Relaxed structures: BaGa2Ge2

One point defect at a time was put into BaGa2Ge2: Ga vacancy; Ba vacancy; Ge interstitial. The perfect cell has 30 atoms. Its lattice was held, and the atoms relaxed.

A neutral Ga vacancy in BaGa2Ge2 (Cmcm), 30-atom cell, relaxed in r2SCAN:
29
Lattice="6.5709 -5.4099 0 -6.5709 -5.4099 0 0 0 -10.2006" pbc="T T T"
Ga 0.02 -6.637 -9.845
Ga 4.361 -6.637 -9.845
Ge -2.177 -7.535 -8.969
Ge -0.013 -2.125 -8.969
Ge 2.19 -7.581 -8.915
Ba 2.19 -4.414 -7.679
Ba 0.029 -9.886 -7.647
Ba -2.219 -4.477 -7.647
Ge -2.18 -7.593 -6.444
Ge 2.19 -7.559 -6.394
Ge -0.011 -2.183 -6.444
Ga -4.381 -6.686 -5.418
Ga -0.008 -6.637 -5.441
Ga 4.389 -6.637 -5.441
Ga -4.381 -4.197 -4.764
Ga 0.008 -4.191 -4.795
Ga 4.373 -4.191 -4.795
Ge -0.015 -8.653 -3.822
Ge 2.19 -3.318 -3.819
Ge -2.175 -3.243 -3.822
Ba -2.237 -6.357 -2.483
Ba 2.19 -6.383 -2.519
Ba 0.047 -0.947 -2.483
Ge -0.02 -8.645 -1.267
Ge -2.171 -3.235 -1.267
Ge 2.19 -3.141 -1.285
Ga -4.381 -4.289 -0.278
Ga 0.048 -4.15 -0.335
Ga 4.333 -4.15 -0.335

A neutral Ga vacancy in BaGa2Ge2 (Cmcm), 30-atom cell, relaxed in PBEsol:
29
Lattice="6.5688 -5.3692 0 -6.5688 -5.3692 0 0 0 -10.0114" pbc="T T T"
Ga 0.001 -6.586 -9.623
Ga 4.378 -6.586 -9.623
Ge -2.281 -7.429 -8.865
Ge 0.092 -2.059 -8.865
Ge 2.19 -7.599 -8.802
Ba -0.009 -9.77 -7.487
Ba -2.181 -4.401 -7.487
Ba 2.19 -4.427 -7.539
Ge -2.206 -7.513 -6.324
Ge 2.19 -7.516 -6.265
Ge 0.016 -2.144 -6.324
Ga -0.008 -6.57 -5.369
Ga 4.388 -6.57 -5.369
Ga -4.379 -6.604 -5.328
Ga 0.015 -4.152 -4.684
Ga 4.364 -4.152 -4.684
Ga -4.379 -4.169 -4.645
Ge -0.01 -8.579 -3.761
Ge -2.179 -3.21 -3.761
Ge 2.19 -3.26 -3.729
Ba -2.21 -6.312 -2.486
Ba 2.19 -6.323 -2.451
Ba 0.021 -0.942 -2.486
Ge -0.001 -8.6 -1.208
Ge -2.188 -3.231 -1.208
Ge 2.19 -3.057 -1.175
Ga -4.379 -4.447 -0.275
Ga 0.042 -4.151 -0.345
Ga 4.338 -4.151 -0.345

A neutral Ba vacancy in BaGa2Ge2 (Cmcm), 30-atom cell, relaxed in r2SCAN:
{"group": "Amm2", "cell": {"a": 10.201, "b": 13.142, "c": 10.82}, "sites": [["Ba", "2a", 0, 0, 0.4232], ["Ba", "4d", 0, 0.1668, 0.9219], ["Ba", "4e", 0.5, 0.171, 0.7444], ["Ga", "4c", 0.2213, 0, 0.7173], ["Ga", "4c", 0.2825, 0, 0.9457], ["Ga", "8f", 0.221, 0.1639, 0.2208], ["Ga", "8f", 0.2836, 0.1678, 0.4476], ["Ge", "4c", 0.1232, 0, 0.1332], ["Ge", "4c", 0.3773, 0, 0.5255], ["Ge", "8f", 0.1241, 0.1676, 0.6345], ["Ge", "8f", 0.3773, 0.1636, 0.0359]]}

A neutral Ba vacancy in BaGa2Ge2 (Cmcm), 30-atom cell, relaxed in PBEsol:
{"group": "Amm2", "cell": {"a": 10.011, "b": 13.138, "c": 10.738}, "sites": [["Ba", "2a", 0, 0, 0.424], ["Ba", "4d", 0, 0.1667, 0.9228], ["Ba", "4e", 0.5, 0.1701, 0.7431], ["Ga", "4c", 0.2194, 0, 0.7182], ["Ga", "4c", 0.284, 0, 0.9439], ["Ga", "8f", 0.2185, 0.1641, 0.2221], ["Ga", "8f", 0.2847, 0.1681, 0.4467], ["Ge", "4c", 0.125, 0, 0.1329], ["Ge", "4c", 0.3751, 0, 0.5254], ["Ge", "8f", 0.1258, 0.1677, 0.6349], ["Ge", "8f", 0.3753, 0.164, 0.0357]]}

A neutral Ge interstitial in BaGa2Ge2 (Cmcm), 30-atom cell, relaxed in r2SCAN:
{"group": "Amm2", "cell": {"a": 10.201, "b": 13.142, "c": 10.82}, "sites": [["Ba", "2a", 0, 0, 0.7634], ["Ba", "2b", 0.5, 0, 0.6048], ["Ba", "4d", 0, 0.1682, 0.2568], ["Ba", "4e", 0.5, 0.1682, 0.0835], ["Ga", "4c", 0.206, 0, 0.0536], ["Ga", "4c", 0.2569, 0, 0.2784], ["Ga", "8f", 0.2159, 0.1648, 0.5621], ["Ga", "8f", 0.2852, 0.1634, 0.7847], ["Ge", "2b", 0.5, 0, 0.3075], ["Ge", "4c", 0.1232, 0, 0.4783], ["Ge", "4c", 0.3736, 0, 0.8789], ["Ge", "8f", 0.1262, 0.1699, 0.9692], ["Ge", "8f", 0.3709, 0.1703, 0.374]]}

A neutral Ge interstitial in BaGa2Ge2 (Cmcm), 30-atom cell, relaxed in PBEsol:
{"group": "Amm2", "cell": {"a": 10.011, "b": 13.138, "c": 10.738}, "sites": [["Ba", "2a", 0, 0, 0.7656], ["Ba", "2b", 0.5, 0, 0.603], ["Ba", "4d", 0, 0.1689, 0.2545], ["Ba", "4e", 0.5, 0.1713, 0.0793], ["Ga", "4c", 0.198, 0, 0.0546], ["Ga", "4c", 0.2494, 0, 0.2793], ["Ga", "8f", 0.2134, 0.1647, 0.5656], ["Ga", "8f", 0.291, 0.1644, 0.7845], ["Ge", "2b", 0.5, 0, 0.2937], ["Ge", "4c", 0.1241, 0, 0.4826], ["Ge", "4c", 0.3713, 0, 0.8812], ["Ge", "8f", 0.1288, 0.1714, 0.9682], ["Ge", "8f", 0.367, 0.1663, 0.3741]]}
